Relaxed structures from a DFT study of these cases:
- a 2-atom Ag cluster on Ta(110)
- a single Ag adatom on Ta(110)
- a 3-atom Ag cluster on Ta(110)
- a 4-atom Ag cluster on Ta(110)
- a 5-atom Ag cluster on Ta(110)
- a 6-atom Ag cluster on Ta(110)

They can include metastable forms and reference structures, such as a clean host or a free molecule. Learned potentials proposed many of the starting structures, and made any amorphous part.

A slab (Ag3Ta96), relaxed in r2SCAN+rVV10 with the first 48 atoms held:
99
Lattice="11.4114 -8.0691 0 7.6076 10.7588 0 0 0 25.5" pbc="T T F"
Ta 7.608 -5.379 2
Ta 10.46 -5.379 2
Ta 3.804 -2.69 2
Ta 6.657 -2.69 2
Ta 9.51 -2.69 2
Ta 12.362 -2.69 2
Ta 0 0 2
Ta 2.853 0 2
Ta 5.706 0 2
Ta 8.559 0 2
Ta 11.411 0 2
Ta 14.264 0 2
Ta 1.902 2.69 2
Ta 4.755 2.69 2
Ta 7.608 2.69 2
Ta 10.46 2.69 2
Ta 13.313 2.69 2
Ta 16.166 2.69 2
Ta 3.804 5.379 2
Ta 6.657 5.379 2
Ta 9.51 5.379 2
Ta 12.362 5.379 2
Ta 5.706 8.069 2
Ta 8.559 8.069 2
Ta 9.51 -6.724 4.329
Ta 5.706 -4.035 4.329
Ta 8.559 -4.035 4.329
Ta 11.411 -4.035 4.329
Ta 1.902 -1.345 4.329
Ta 4.755 -1.345 4.329
Ta 7.608 -1.345 4.329
Ta 10.46 -1.345 4.329
Ta 13.313 -1.345 4.329
Ta 0.951 1.345 4.329
Ta 3.804 1.345 4.329
Ta 6.657 1.345 4.329
Ta 9.51 1.345 4.329
Ta 12.362 1.345 4.329
Ta 15.215 1.345 4.329
Ta 2.853 4.035 4.329
Ta 5.706 4.035 4.329
Ta 8.559 4.035 4.329
Ta 11.411 4.035 4.329
Ta 14.264 4.035 4.329
Ta 4.755 6.724 4.329
Ta 7.608 6.724 4.329
Ta 10.46 6.724 4.329
Ta 6.657 9.414 4.329
Ta 3.804 -2.685 6.644
Ta 12.364 -2.69 6.649
Ta 2.835 -0.011 6.64
Ta 8.558 -0.003 6.649
Ta 11.412 -0.008 6.646
Ta 14.263 -0.007 6.641
Ta 17.104 -0.016 6.61
Ta 1.923 2.714 6.642
Ta 10.459 2.686 6.649
Ta 13.317 2.688 6.646
Ta 16.163 2.687 6.643
Ta 18.998 2.669 6.627
Ta 3.815 5.388 6.629
Ta 6.675 5.397 6.605
Ta 9.513 5.385 6.639
Ta 12.364 5.383 6.643
Ta 8.558 8.071 6.643
Ta 7.611 -5.375 6.651
Ta 10.469 -5.381 6.67
Ta 6.657 -2.683 6.651
Ta 9.511 -2.693 6.652
Ta 5.699 0.003 6.66
Ta 4.755 2.688 6.67
Ta 7.602 2.69 6.655
Ta 12.337 -6.721 8.858
Ta 5.7 -4.032 8.871
Ta 8.562 -4.039 8.886
Ta 11.448 -4.033 8.931
Ta 10.463 -1.357 8.884
Ta 13.313 -1.356 8.896
Ta 4.747 -1.342 8.899
Ta 7.612 -1.332 8.879
Ta 16.166 -1.341 8.896
Ta 3.742 1.291 8.935
Ta 9.505 1.338 8.881
Ta 12.371 1.338 8.87
Ta 15.21 1.34 8.889
Ta 18.009 1.28 8.88
Ta 6.62 1.366 8.924
Ta 8.574 4.039 8.891
Ta 11.409 4.035 8.873
Ta 14.274 4.038 8.883
Ta 17.119 4.008 8.928
Ta 2.925 4.082 8.93
Ta 5.781 4.106 8.871
Ta 7.618 6.724 8.892
Ta 10.461 6.735 8.879
Ta 9.474 9.418 8.925
Ag 11.411 -8.029 11.049
Ag 4.794 2.732 11.049
Ag 1.85 2.614 11.084

A slab (Ag3Ta96), relaxed in RPBE with the first 48 atoms held:
99
Lattice="11.5673 -8.1793 0 7.7115 10.9058 0 0 0 25.8483" pbc="T T F"
Ta 7.712 -5.453 2.027
Ta 10.603 -5.452 2.027
Ta 3.856 -2.727 2.027
Ta 6.748 -2.727 2.027
Ta 9.64 -2.727 2.027
Ta 12.531 -2.727 2.027
Ta 0 0 2.027
Ta 2.892 0 2.027
Ta 5.784 0 2.027
Ta 8.676 0 2.027
Ta 11.567 0 2.027
Ta 14.459 0 2.027
Ta 1.928 2.727 2.027
Ta 4.82 2.727 2.027
Ta 7.712 2.727 2.027
Ta 10.603 2.727 2.027
Ta 13.495 2.727 2.027
Ta 16.387 2.727 2.027
Ta 3.856 5.452 2.027
Ta 6.748 5.452 2.027
Ta 9.64 5.452 2.027
Ta 12.531 5.452 2.027
Ta 5.784 8.179 2.027
Ta 8.676 8.179 2.027
Ta 9.64 -6.816 4.388
Ta 5.784 -4.09 4.388
Ta 8.676 -4.09 4.388
Ta 11.567 -4.09 4.388
Ta 1.928 -1.363 4.388
Ta 4.82 -1.363 4.388
Ta 7.712 -1.363 4.388
Ta 10.603 -1.363 4.388
Ta 13.495 -1.363 4.388
Ta 0.964 1.363 4.388
Ta 3.856 1.363 4.388
Ta 6.748 1.363 4.388
Ta 9.64 1.363 4.388
Ta 12.531 1.363 4.388
Ta 15.423 1.363 4.388
Ta 2.892 4.09 4.388
Ta 5.784 4.09 4.388
Ta 8.676 4.09 4.388
Ta 11.567 4.09 4.388
Ta 14.459 4.09 4.388
Ta 4.82 6.816 4.388
Ta 7.712 6.816 4.388
Ta 10.603 6.816 4.388
Ta 6.748 9.542 4.388
Ta 10.603 -5.461 6.742
Ta 7.707 -5.448 6.747
Ta 9.636 -2.731 6.748
Ta 12.529 -2.733 6.734
Ta 15.418 -2.73 6.727
Ta 0.004 -0.004 6.747
Ta 2.905 0.006 6.724
Ta 5.8 0.008 6.715
Ta 8.696 0.018 6.695
Ta 11.573 0.003 6.727
Ta 14.462 0.006 6.734
Ta 1.928 2.715 6.737
Ta 4.818 2.717 6.729
Ta 7.712 2.726 6.719
Ta 10.605 2.736 6.729
Ta 13.495 2.738 6.737
Ta 16.388 2.735 6.742
Ta 6.728 5.435 6.695
Ta 9.623 5.445 6.715
Ta 12.518 5.447 6.724
Ta 5.787 8.184 6.748
Ta 3.856 -2.726 6.783
Ta 6.741 -2.733 6.772
Ta 8.682 8.186 6.772
Ta 9.639 -6.816 8.997
Ta 8.647 -4.079 9.028
Ta 11.566 -4.101 8.985
Ta 10.626 -1.361 8.997
Ta 13.496 -1.363 8.983
Ta 16.365 -1.365 8.997
Ta 4.923 -1.318 9.045
Ta 7.799 -1.295 8.985
Ta 0.962 1.348 9.006
Ta 3.859 1.348 9.001
Ta 6.758 1.368 8.992
Ta 9.644 1.367 8.982
Ta 12.528 1.367 8.978
Ta 15.425 1.374 8.985
Ta 2.896 4.085 8.978
Ta 5.78 4.085 8.982
Ta 8.665 4.085 8.992
Ta 11.563 4.104 9.001
Ta 14.461 4.105 9.006
Ta 7.625 6.748 8.986
Ta 10.5 6.771 9.045
Ta 6.775 9.533 9.027
Ta 2.009 -1.31 9.056
Ta 13.414 6.763 9.055
Ag 6.856 -2.724 11.236
Ag 8.556 8.185 11.237
Ag 3.85 -2.722 11.279

A slab (Ag3Ta96), relaxed in PBEsol with the first 48 atoms held:
99
Lattice="11.3674 -8.038 0 7.5783 10.7173 0 0 0 25.4016" pbc="T T F"
Ta 7.579 -5.358 1.992
Ta 10.42 -5.358 1.992
Ta 3.789 -2.68 1.992
Ta 6.631 -2.68 1.992
Ta 9.473 -2.68 1.992
Ta 12.314 -2.68 1.992
Ta 0 0 1.992
Ta 2.842 0 1.992
Ta 5.684 0 1.992
Ta 8.526 0 1.992
Ta 11.367 0 1.992
Ta 14.209 0 1.992
Ta 1.895 2.68 1.992
Ta 4.737 2.68 1.992
Ta 7.579 2.68 1.992
Ta 10.42 2.68 1.992
Ta 13.262 2.68 1.992
Ta 16.104 2.68 1.992
Ta 3.789 5.358 1.992
Ta 6.631 5.358 1.992
Ta 9.473 5.358 1.992
Ta 12.314 5.358 1.992
Ta 5.684 8.038 1.992
Ta 8.526 8.038 1.992
Ta 9.473 -6.698 4.312
Ta 5.684 -4.019 4.312
Ta 8.526 -4.019 4.312
Ta 11.367 -4.019 4.312
Ta 1.895 -1.34 4.312
Ta 4.737 -1.34 4.312
Ta 7.579 -1.34 4.312
Ta 10.42 -1.34 4.312
Ta 13.262 -1.34 4.312
Ta 0.947 1.34 4.312
Ta 3.789 1.34 4.312
Ta 6.631 1.34 4.312
Ta 9.473 1.34 4.312
Ta 12.314 1.34 4.312
Ta 15.156 1.34 4.312
Ta 2.842 4.019 4.312
Ta 5.684 4.019 4.312
Ta 8.526 4.019 4.312
Ta 11.367 4.019 4.312
Ta 14.209 4.019 4.312
Ta 4.737 6.698 4.312
Ta 7.579 6.698 4.312
Ta 10.42 6.698 4.312
Ta 6.631 9.378 4.312
Ta 7.575 -5.354 6.631
Ta 10.418 -5.367 6.626
Ta 9.469 -2.686 6.63
Ta 12.311 -2.686 6.616
Ta 15.151 -2.682 6.608
Ta 2.855 0.007 6.604
Ta 5.7 0.009 6.594
Ta 8.546 0.018 6.576
Ta 11.374 0.003 6.608
Ta 14.213 0.006 6.616
Ta 1.893 2.669 6.619
Ta 4.734 2.671 6.61
Ta 7.578 2.679 6.599
Ta 10.423 2.688 6.61
Ta 13.264 2.69 6.619
Ta 16.106 2.688 6.626
Ta 6.611 5.341 6.576
Ta 9.457 5.35 6.595
Ta 12.302 5.352 6.604
Ta 5.688 8.045 6.63
Ta 7.582 10.713 6.631
Ta 3.789 -2.679 6.663
Ta 6.625 -2.686 6.653
Ta 8.532 8.044 6.653
Ta 11.363 -4.029 8.838
Ta 7.666 -1.271 8.833
Ta 10.441 -1.338 8.846
Ta 13.262 -1.34 8.834
Ta 16.083 -1.342 8.846
Ta 6.642 1.345 8.84
Ta 9.48 1.346 8.831
Ta 12.314 1.343 8.828
Ta 15.161 1.349 8.838
Ta 2.843 4.016 8.828
Ta 5.677 4.013 8.831
Ta 8.514 4.013 8.841
Ta 7.492 6.63 8.833
Ta 9.473 -6.698 8.852
Ta 8.493 -4.006 8.888
Ta 1.978 -1.282 8.9
Ta 4.84 -1.289 8.89
Ta 0.943 1.327 8.857
Ta 3.792 1.329 8.851
Ta 11.364 4.03 8.851
Ta 14.213 4.032 8.857
Ta 10.317 6.648 8.89
Ta 13.178 6.64 8.9
Ta 6.663 9.365 8.887
Ag 3.785 -2.675 11.027
Ag 6.669 -2.65 10.983
Ag 8.479 8.015 10.983

A slab (Ag4Ta96), relaxed in r2SCAN+rVV10 with the first 48 atoms held:
100
Lattice="11.4114 -8.0691 0 7.6076 10.7588 0 0 0 25.5" pbc="T T F"
Ta 7.608 -5.379 2
Ta 10.46 -5.379 2
Ta 3.804 -2.69 2
Ta 6.657 -2.69 2
Ta 9.51 -2.69 2
Ta 12.362 -2.69 2
Ta 0 0 2
Ta 2.853 0 2
Ta 5.706 0 2
Ta 8.559 0 2
Ta 11.411 0 2
Ta 14.264 0 2
Ta 1.902 2.69 2
Ta 4.755 2.69 2
Ta 7.608 2.69 2
Ta 10.46 2.69 2
Ta 13.313 2.69 2
Ta 16.166 2.69 2
Ta 3.804 5.379 2
Ta 6.657 5.379 2
Ta 9.51 5.379 2
Ta 12.362 5.379 2
Ta 5.706 8.069 2
Ta 8.559 8.069 2
Ta 9.51 -6.724 4.329
Ta 5.706 -4.035 4.329
Ta 8.559 -4.035 4.329
Ta 11.411 -4.035 4.329
Ta 1.902 -1.345 4.329
Ta 4.755 -1.345 4.329
Ta 7.608 -1.345 4.329
Ta 10.46 -1.345 4.329
Ta 13.313 -1.345 4.329
Ta 0.951 1.345 4.329
Ta 3.804 1.345 4.329
Ta 6.657 1.345 4.329
Ta 9.51 1.345 4.329
Ta 12.362 1.345 4.329
Ta 15.215 1.345 4.329
Ta 2.853 4.035 4.329
Ta 5.706 4.035 4.329
Ta 8.559 4.035 4.329
Ta 11.411 4.035 4.329
Ta 14.264 4.035 4.329
Ta 4.755 6.724 4.329
Ta 7.608 6.724 4.329
Ta 10.46 6.724 4.329
Ta 6.657 9.414 4.329
Ta 13.327 -5.351 6.603
Ta 3.805 -2.67 6.623
Ta 6.646 -2.696 6.638
Ta 9.506 -2.699 6.637
Ta 12.366 -2.68 6.637
Ta 2.856 0.023 6.617
Ta 5.698 -0.003 6.631
Ta 8.545 -0.028 6.603
Ta 14.274 0.006 6.648
Ta 4.763 2.693 6.63
Ta 7.605 2.667 6.617
Ta 3.815 5.386 6.638
Ta 6.655 5.359 6.623
Ta 12.367 5.397 6.63
Ta 15.206 5.374 6.648
Ta 5.701 8.052 6.63
Ta 10.455 -5.384 6.651
Ta 11.417 0.005 6.651
Ta 10.469 2.696 6.679
Ta 13.317 2.695 6.659
Ta 16.163 2.684 6.659
Ta 19.01 2.683 6.679
Ta 9.513 5.382 6.69
Ta 8.556 8.067 6.69
Ta 12.401 -6.614 8.868
Ta 8.55 -4.042 8.873
Ta 11.404 -4.015 8.884
Ta 7.602 -1.352 8.866
Ta 10.469 -1.365 8.884
Ta 4.739 -1.337 8.888
Ta 13.322 -1.337 8.873
Ta 1.909 -1.214 8.919
Ta 9.471 1.235 8.868
Ta 6.65 1.334 8.88
Ta 15.214 1.347 8.906
Ta 3.811 1.356 8.88
Ta 12.343 1.368 8.915
Ta 8.552 3.904 8.919
Ta 2.859 4.042 8.866
Ta 5.722 4.027 8.888
Ta 14.266 4.032 8.906
Ta 17.137 4.011 8.914
Ta 11.444 4.132 8.928
Ta 7.593 6.597 8.93
Ta 4.764 6.725 8.894
Ta 13.304 6.723 8.894
Ta 10.475 6.852 8.93
Ta 6.624 9.316 8.928
Ag 11.4 -8.004 11.032
Ag 10.473 2.624 11.032
Ag 9.524 5.371 11.073
Ag 8.546 8.077 11.073

A slab (Ag4Ta96), relaxed in r2SCAN+rVV10 with the first 48 atoms held:
100
Lattice="11.4114 -8.0691 0 7.6076 10.7588 0 0 0 25.5" pbc="T T F"
Ta 7.608 -5.379 2
Ta 10.46 -5.379 2
Ta 3.804 -2.69 2
Ta 6.657 -2.69 2
Ta 9.51 -2.69 2
Ta 12.362 -2.69 2
Ta 0 0 2
Ta 2.853 0 2
Ta 5.706 0 2
Ta 8.559 0 2
Ta 11.411 0 2
Ta 14.264 0 2
Ta 1.902 2.69 2
Ta 4.755 2.69 2
Ta 7.608 2.69 2
Ta 10.46 2.69 2
Ta 13.313 2.69 2
Ta 16.166 2.69 2
Ta 3.804 5.379 2
Ta 6.657 5.379 2
Ta 9.51 5.379 2
Ta 12.362 5.379 2
Ta 5.706 8.069 2
Ta 8.559 8.069 2
Ta 9.51 -6.724 4.329
Ta 5.706 -4.035 4.329
Ta 8.559 -4.035 4.329
Ta 11.411 -4.035 4.329
Ta 1.902 -1.345 4.329
Ta 4.755 -1.345 4.329
Ta 7.608 -1.345 4.329
Ta 10.46 -1.345 4.329
Ta 13.313 -1.345 4.329
Ta 0.951 1.345 4.329
Ta 3.804 1.345 4.329
Ta 6.657 1.345 4.329
Ta 9.51 1.345 4.329
Ta 12.362 1.345 4.329
Ta 15.215 1.345 4.329
Ta 2.853 4.035 4.329
Ta 5.706 4.035 4.329
Ta 8.559 4.035 4.329
Ta 11.411 4.035 4.329
Ta 14.264 4.035 4.329
Ta 4.755 6.724 4.329
Ta 7.608 6.724 4.329
Ta 10.46 6.724 4.329
Ta 6.657 9.414 4.329
Ta 10.46 -5.381 6.641
Ta 3.802 -2.69 6.648
Ta 6.654 -2.693 6.646
Ta 9.51 -2.69 6.642
Ta 12.364 -2.689 6.641
Ta 0.011 0.015 6.623
Ta 2.867 0.01 6.615
Ta 5.71 -0.003 6.633
Ta 8.561 0.003 6.646
Ta 11.414 0.005 6.648
Ta 1.902 2.69 6.628
Ta 4.75 2.673 6.615
Ta 7.608 2.692 6.648
Ta 3.793 5.365 6.623
Ta 6.646 5.369 6.638
Ta 15.212 5.375 6.648
Ta 8.565 8.082 6.638
Ta 14.267 0.002 6.655
Ta 10.462 2.695 6.652
Ta 13.312 2.691 6.652
Ta 16.165 2.687 6.655
Ta 9.504 5.383 6.661
Ta 12.358 5.377 6.652
Ta 5.705 8.07 6.672
Ta 9.507 -6.723 8.894
Ta 12.368 -6.71 8.876
Ta 8.56 -4.038 8.87
Ta 11.415 -4.037 8.873
Ta 14.253 -4.044 8.876
Ta 16.117 -1.412 8.897
Ta 1.954 -1.302 8.878
Ta 4.771 -1.341 8.888
Ta 7.608 -1.345 8.874
Ta 10.464 -1.345 8.87
Ta 13.311 -1.342 8.894
Ta 3.818 1.335 8.874
Ta 6.659 1.329 8.888
Ta 15.267 1.308 8.926
Ta 9.512 1.353 8.88
Ta 12.367 1.353 8.879
Ta 18.115 1.414 8.897
Ta 5.683 3.971 8.878
Ta 11.398 4.044 8.886
Ta 14.258 4.028 8.878
Ta 8.521 4.056 8.919
Ta 7.582 6.743 8.891
Ta 13.307 6.72 8.88
Ta 10.428 6.753 8.92
Ag 17.052 0.046 11.087
Ag 6.74 5.36 11.102
Ag 8.605 7.997 11.101
Ag 7.061 7.111 13.191

A slab (Ag4Ta96), relaxed in RPBE with the first 48 atoms held:
100
Lattice="11.5673 -8.1793 0 7.7115 10.9058 0 0 0 25.8483" pbc="T T F"
Ta 7.712 -5.453 2.027
Ta 10.603 -5.452 2.027
Ta 3.856 -2.727 2.027
Ta 6.748 -2.727 2.027
Ta 9.64 -2.727 2.027
Ta 12.531 -2.727 2.027
Ta 0 0 2.027
Ta 2.892 0 2.027
Ta 5.784 0 2.027
Ta 8.676 0 2.027
Ta 11.567 0 2.027
Ta 14.459 0 2.027
Ta 1.928 2.727 2.027
Ta 4.82 2.727 2.027
Ta 7.712 2.727 2.027
Ta 10.603 2.727 2.027
Ta 13.495 2.727 2.027
Ta 16.387 2.727 2.027
Ta 3.856 5.452 2.027
Ta 6.748 5.452 2.027
Ta 9.64 5.452 2.027
Ta 12.531 5.452 2.027
Ta 5.784 8.179 2.027
Ta 8.676 8.179 2.027
Ta 9.64 -6.816 4.388
Ta 5.784 -4.09 4.388
Ta 8.676 -4.09 4.388
Ta 11.567 -4.09 4.388
Ta 1.928 -1.363 4.388
Ta 4.82 -1.363 4.388
Ta 7.712 -1.363 4.388
Ta 10.603 -1.363 4.388
Ta 13.495 -1.363 4.388
Ta 0.964 1.363 4.388
Ta 3.856 1.363 4.388
Ta 6.748 1.363 4.388
Ta 9.64 1.363 4.388
Ta 12.531 1.363 4.388
Ta 15.423 1.363 4.388
Ta 2.892 4.09 4.388
Ta 5.784 4.09 4.388
Ta 8.676 4.09 4.388
Ta 11.567 4.09 4.388
Ta 14.459 4.09 4.388
Ta 4.82 6.816 4.388
Ta 7.712 6.816 4.388
Ta 10.603 6.816 4.388
Ta 6.748 9.542 4.388
Ta 10.599 -5.458 6.743
Ta 13.509 -5.425 6.695
Ta 3.855 -2.708 6.716
Ta 6.736 -2.732 6.73
Ta 9.636 -2.736 6.729
Ta 12.535 -2.717 6.728
Ta 2.894 0.022 6.71
Ta 5.776 -0.003 6.722
Ta 8.662 -0.028 6.695
Ta 11.572 0.005 6.742
Ta 14.469 0.005 6.738
Ta 4.828 2.729 6.722
Ta 7.71 2.705 6.71
Ta 13.498 2.731 6.749
Ta 16.384 2.722 6.749
Ta 6.748 5.435 6.716
Ta 15.413 5.448 6.738
Ta 3.867 5.459 6.73
Ta 12.534 5.468 6.724
Ta 5.781 8.164 6.724
Ta 10.612 2.734 6.773
Ta 19.27 2.719 6.773
Ta 9.642 5.455 6.787
Ta 8.673 8.177 6.787
Ta 12.568 -6.706 8.984
Ta 8.666 -4.097 8.983
Ta 11.559 -4.069 8.995
Ta 4.8 -1.356 8.996
Ta 7.706 -1.369 8.978
Ta 10.611 -1.383 8.994
Ta 13.505 -1.356 8.983
Ta 1.931 -1.233 9.042
Ta 9.603 1.253 8.985
Ta 3.861 1.374 8.99
Ta 6.742 1.353 8.99
Ta 12.514 1.384 9.024
Ta 15.423 1.366 9.011
Ta 8.672 3.959 9.042
Ta 2.898 4.095 8.978
Ta 5.803 4.083 8.996
Ta 14.459 4.087 9.011
Ta 17.368 4.069 9.024
Ta 4.833 6.818 9.002
Ta 13.482 6.814 9.003
Ta 10.616 6.942 9.05
Ta 11.598 4.182 9.051
Ta 7.699 6.691 9.05
Ta 6.717 9.45 9.05
Ag 11.517 -8.066 11.227
Ag 10.654 2.613 11.227
Ag 9.666 5.434 11.267
Ag 8.65 8.198 11.267

A slab (Ag4Ta96), relaxed in PBEsol with the first 48 atoms held:
100
Lattice="11.3674 -8.038 0 7.5783 10.7173 0 0 0 25.4016" pbc="T T F"
Ta 7.579 -5.358 1.992
Ta 10.42 -5.358 1.992
Ta 3.789 -2.68 1.992
Ta 6.631 -2.68 1.992
Ta 9.473 -2.68 1.992
Ta 12.314 -2.68 1.992
Ta 0 0 1.992
Ta 2.842 0 1.992
Ta 5.684 0 1.992
Ta 8.526 0 1.992
Ta 11.367 0 1.992
Ta 14.209 0 1.992
Ta 1.895 2.68 1.992
Ta 4.737 2.68 1.992
Ta 7.579 2.68 1.992
Ta 10.42 2.68 1.992
Ta 13.262 2.68 1.992
Ta 16.104 2.68 1.992
Ta 3.789 5.358 1.992
Ta 6.631 5.358 1.992
Ta 9.473 5.358 1.992
Ta 12.314 5.358 1.992
Ta 5.684 8.038 1.992
Ta 8.526 8.038 1.992
Ta 9.473 -6.698 4.312
Ta 5.684 -4.019 4.312
Ta 8.526 -4.019 4.312
Ta 11.367 -4.019 4.312
Ta 1.895 -1.34 4.312
Ta 4.737 -1.34 4.312
Ta 7.579 -1.34 4.312
Ta 10.42 -1.34 4.312
Ta 13.262 -1.34 4.312
Ta 0.947 1.34 4.312
Ta 3.789 1.34 4.312
Ta 6.631 1.34 4.312
Ta 9.473 1.34 4.312
Ta 12.314 1.34 4.312
Ta 15.156 1.34 4.312
Ta 2.842 4.019 4.312
Ta 5.684 4.019 4.312
Ta 8.526 4.019 4.312
Ta 11.367 4.019 4.312
Ta 14.209 4.019 4.312
Ta 4.737 6.698 4.312
Ta 7.579 6.698 4.312
Ta 10.42 6.698 4.312
Ta 6.631 9.378 4.312
Ta 10.414 -5.366 6.625
Ta 13.274 -5.331 6.577
Ta 3.789 -2.662 6.596
Ta 6.621 -2.686 6.612
Ta 9.47 -2.69 6.611
Ta 12.318 -2.669 6.611
Ta 2.844 0.02 6.59
Ta 5.676 -0.003 6.603
Ta 8.514 -0.028 6.577
Ta 11.374 0.007 6.625
Ta 14.218 0.006 6.622
Ta 4.744 2.682 6.603
Ta 7.576 2.659 6.59
Ta 13.264 2.683 6.635
Ta 16.102 2.676 6.635
Ta 6.631 5.341 6.597
Ta 3.8 5.365 6.612
Ta 12.319 5.374 6.604
Ta 15.148 5.353 6.622
Ta 5.68 8.023 6.604
Ta 10.429 2.687 6.654
Ta 18.937 2.672 6.654
Ta 9.475 5.361 6.666
Ta 8.523 8.036 6.666
Ta 12.352 -6.59 8.833
Ta 8.519 -4.029 8.834
Ta 11.36 -4 8.844
Ta 10.428 -1.359 8.844
Ta 4.721 -1.332 8.845
Ta 7.573 -1.349 8.827
Ta 13.269 -1.329 8.834
Ta 9.436 1.232 8.833
Ta 6.625 1.327 8.838
Ta 3.795 1.352 8.838
Ta 2.847 4.028 8.827
Ta 5.7 4.011 8.845
Ta 1.903 -1.211 8.889
Ta 15.154 1.343 8.864
Ta 12.293 1.364 8.888
Ta 8.517 3.89 8.889
Ta 14.212 4.016 8.864
Ta 17.073 3.994 8.888
Ta 11.4 4.117 8.897
Ta 7.563 6.571 8.898
Ta 4.746 6.701 8.852
Ta 13.253 6.696 8.852
Ta 10.435 6.825 8.898
Ta 6.598 9.279 8.897
Ag 11.371 -7.989 10.979
Ag 10.417 2.63 10.979
Ag 9.483 5.355 11.021
Ag 8.517 8.041 11.021

A slab (Ag4Ta96), relaxed in RPBE with the first 48 atoms held:
100
Lattice="11.5673 -8.1793 0 7.7115 10.9058 0 0 0 25.8483" pbc="T T F"
Ta 7.712 -5.453 2.027
Ta 10.603 -5.452 2.027
Ta 3.856 -2.727 2.027
Ta 6.748 -2.727 2.027
Ta 9.64 -2.727 2.027
Ta 12.531 -2.727 2.027
Ta 0 0 2.027
Ta 2.892 0 2.027
Ta 5.784 0 2.027
Ta 8.676 0 2.027
Ta 11.567 0 2.027
Ta 14.459 0 2.027
Ta 1.928 2.727 2.027
Ta 4.82 2.727 2.027
Ta 7.712 2.727 2.027
Ta 10.603 2.727 2.027
Ta 13.495 2.727 2.027
Ta 16.387 2.727 2.027
Ta 3.856 5.452 2.027
Ta 6.748 5.452 2.027
Ta 9.64 5.452 2.027
Ta 12.531 5.452 2.027
Ta 5.784 8.179 2.027
Ta 8.676 8.179 2.027
Ta 9.64 -6.816 4.388
Ta 5.784 -4.09 4.388
Ta 8.676 -4.09 4.388
Ta 11.567 -4.09 4.388
Ta 1.928 -1.363 4.388
Ta 4.82 -1.363 4.388
Ta 7.712 -1.363 4.388
Ta 10.603 -1.363 4.388
Ta 13.495 -1.363 4.388
Ta 0.964 1.363 4.388
Ta 3.856 1.363 4.388
Ta 6.748 1.363 4.388
Ta 9.64 1.363 4.388
Ta 12.531 1.363 4.388
Ta 15.423 1.363 4.388
Ta 2.892 4.09 4.388
Ta 5.784 4.09 4.388
Ta 8.676 4.09 4.388
Ta 11.567 4.09 4.388
Ta 14.459 4.09 4.388
Ta 4.82 6.816 4.388
Ta 7.712 6.816 4.388
Ta 10.603 6.816 4.388
Ta 6.748 9.542 4.388
Ta 10.603 -5.454 6.733
Ta 6.745 -2.73 6.737
Ta 9.64 -2.727 6.734
Ta 12.533 -2.726 6.733
Ta 0.01 0.014 6.717
Ta 2.905 0.009 6.708
Ta 5.788 -0.003 6.725
Ta 8.678 0.004 6.737
Ta 11.571 0.004 6.74
Ta 14.463 0.002 6.747
Ta 1.928 2.727 6.72
Ta 4.816 2.711 6.708
Ta 7.711 2.729 6.74
Ta 10.604 2.731 6.742
Ta 13.494 2.728 6.743
Ta 16.386 2.722 6.748
Ta 3.846 5.439 6.717
Ta 6.738 5.445 6.736
Ta 15.42 5.448 6.74
Ta 12.527 5.451 6.742
Ta 8.68 8.191 6.735
Ta 11.564 8.179 6.74
Ta 9.633 5.457 6.755
Ta 5.784 8.179 6.767
Ta 9.638 -6.816 9.002
Ta 12.536 -6.804 8.986
Ta 8.676 -4.093 8.983
Ta 11.571 -4.092 8.984
Ta 14.449 -4.098 8.986
Ta 4.834 -1.359 8.998
Ta 7.712 -1.364 8.986
Ta 10.607 -1.363 8.983
Ta 13.494 -1.362 9.002
Ta 16.34 -1.426 9.016
Ta 1.977 -1.325 8.996
Ta 6.749 1.348 8.998
Ta 15.476 1.326 9.038
Ta 3.87 1.353 8.985
Ta 9.642 1.371 8.99
Ta 12.537 1.371 8.989
Ta 18.359 1.429 9.017
Ta 5.764 4.03 8.996
Ta 8.639 4.11 9.033
Ta 11.553 4.1 8.994
Ta 14.454 4.081 8.989
Ta 7.686 6.834 9.025
Ta 10.572 6.844 9.033
Ta 13.489 6.811 8.99
Ag 17.261 0.064 11.289
Ag 6.848 5.409 11.304
Ag 8.75 8.1 11.303
Ag 7.146 7.217 13.497
